Relaxed point defects in AlIn2As3 (Cmc21)

Each is one defect in a periodic cell, named by the atoms that it adds and removes. Nearby atoms may have rearranged, and its site needn't be the most stable one. Unless it was free, the lattice is the bulk crystal's, which may come from another functional.

One interstitial H atom (Al8As24HIn16, charge +1), loosely relaxed in r2SCAN+rVV10:
49
Lattice="-8.364 0 6.8883 -8.364 0 -6.8883 -6.273 -10.8976 0" pbc="T T T"
As -10.5 -1.033 -4.395
As -6.331 -1.042 -4.388
As -12.686 -4.697 -4.254
As -8.347 -4.722 -4.261
As -14.635 -8.579 -4.191
As -10.448 -8.638 -4.2
In -10.529 -6.059 -4.062
Al -16.721 -9.683 -3.428
Al -12.565 -9.695 -3.42
In -14.687 -6.099 -3.365
In -8.424 -2.251 -3.367
In -12.585 -2.224 -3.369
H -10.288 -5.916 -1.979
As -20.902 -9.789 -0.961
As -16.679 -9.79 -0.96
As -12.541 -9.788 -0.953
As -8.32 -9.796 -0.949
As -14.604 -6.087 -0.769
As -6.293 -6.079 -0.777
As -4.214 -2.221 -0.755
As -18.821 -6.079 -0.699
As -8.398 -2.257 -0.731
As -16.756 -2.231 -0.743
As -12.577 -2.223 -0.735
As -10.438 -6.045 -0.5
In -18.792 -8.622 0.027
In -16.68 -4.737 -0.005
In -4.226 -4.722 -0.001
Al -14.677 -1.129 0.031
Al -10.477 -1.131 0.03
Al -6.309 -1.139 0.017
Al -2.118 -1.147 0.024
In -14.612 -8.56 0.081
In -10.428 -8.64 0.06
In -6.244 -8.555 0.068
In -12.599 -4.699 0.1
In -8.287 -4.715 0.169
As -10.504 -1.031 2.496
As -6.316 -1.032 2.487
As -14.618 -8.58 2.708
As -10.444 -8.558 2.707
As -12.597 -4.748 2.712
As -8.406 -4.737 2.764
Al -16.69 -9.688 3.472
Al -12.526 -9.686 3.458
In -14.683 -6.089 3.508
In -12.595 -2.249 3.502
In -8.404 -2.227 3.517
In -10.509 -6.06 3.555

One interstitial H atom (Al8As24HIn16, charge -1), loosely relaxed in r2SCAN+rVV10:
49
Lattice="-8.364 0 6.8883 -8.364 0 -6.8883 -6.273 -10.8976 0" pbc="T T T"
H -10.472 -3.28 -6.144
As -6.332 -1.046 -4.464
As -10.48 -1.001 -4.37
As -12.57 -4.766 -4.261
As -8.357 -4.773 -4.26
As -14.62 -8.58 -4.241
As -10.424 -8.605 -4.198
Al -12.542 -9.701 -3.465
In -10.466 -6.072 -3.451
Al -16.708 -9.655 -3.437
In -14.645 -6.083 -3.415
In -12.544 -2.283 -3.411
In -8.413 -2.288 -3.416
As -20.853 -9.786 -0.994
As -16.7 -9.814 -0.968
As -12.537 -9.791 -0.989
As -8.338 -10.089 -0.923
As -4.324 -2.295 -0.872
As -16.638 -2.245 -0.874
As -6.239 -6.165 -0.79
As -18.789 -6.095 -0.82
As -14.663 -6.108 -0.8
As -10.416 -6.146 -0.832
As -12.55 -2.319 -0.771
As -8.397 -2.299 -0.772
Al -6.325 -1.154 -0.051
Al -14.612 -1.144 -0.051
In -10.347 -8.665 -0.026
In -6.325 -8.68 -0.015
In -18.777 -8.569 0.047
In -12.528 -4.854 -0.002
In -8.326 -4.826 -0.004
In -4.14 -4.755 0.013
In -16.741 -4.7 0.013
Al -10.478 -1.181 -0.029
In -14.618 -8.579 0.052
Al -2.121 -1.723 0.158
As -10.487 -1.061 2.437
As -6.269 -1.053 2.425
As -10.434 -8.577 2.635
As -12.568 -4.787 2.61
As -8.374 -4.784 2.611
As -14.623 -8.611 2.694
Al -12.506 -9.704 3.418
In -12.602 -2.287 3.398
In -8.368 -2.284 3.397
Al -16.705 -9.74 3.51
In -14.651 -6.094 3.491
In -10.473 -6.081 3.457

One interstitial H atom (Al8As24HIn16, atomic moments summing to 0.5 μB), loosely relaxed in r2SCAN+rVV10:
49
Lattice="-8.364 0 6.8883 -8.364 0 -6.8883 -6.273 -10.8976 0" pbc="T T T"
As -10.499 -1.085 -4.441
As -6.354 -1.066 -4.435
As -8.319 -4.795 -4.262
As -14.632 -8.608 -4.233
As -10.447 -8.623 -4.231
As -12.521 -4.791 -4.243
Al -16.714 -9.739 -3.464
Al -12.551 -9.716 -3.467
In -10.413 -6.117 -3.453
In -14.605 -6.113 -3.421
In -12.601 -2.292 -3.443
In -8.427 -2.322 -3.415
As -16.726 -9.866 -0.99
As -20.905 -9.838 -0.986
As -12.535 -9.835 -0.993
As -8.35 -9.828 -0.982
As -6.295 -6.111 -0.853
As -14.71 -6.17 -0.811
As -18.849 -6.127 -0.788
As -10.451 -6.131 -0.844
As -16.781 -2.301 -0.796
As -12.611 -2.303 -0.804
As -8.42 -2.302 -0.771
As -4.237 -2.305 -0.756
In -12.604 -4.849 -0.143
In -14.638 -8.656 0.037
In -18.805 -8.625 0.021
In -10.444 -8.604 0.016
In -6.26 -8.585 0.011
In -16.762 -4.793 0.024
In -8.38 -4.81 0.024
In -4.227 -4.824 0.037
Al -14.692 -1.193 -0.025
Al -10.519 -1.218 0.003
Al -6.329 -1.184 -0.015
Al -2.134 -1.185 -0.024
H -10.932 -3.819 1.823
As -12.193 -4.579 2.441
As -6.348 -1.097 2.453
As -10.494 -1.03 2.47
As -8.334 -4.839 2.639
As -10.457 -8.655 2.661
As -14.613 -8.6 2.668
Al -12.555 -9.751 3.429
Al -16.703 -9.686 3.436
In -14.502 -6.053 3.394
In -8.438 -2.342 3.449
In -10.403 -6.179 3.503
In -12.611 -2.192 3.508
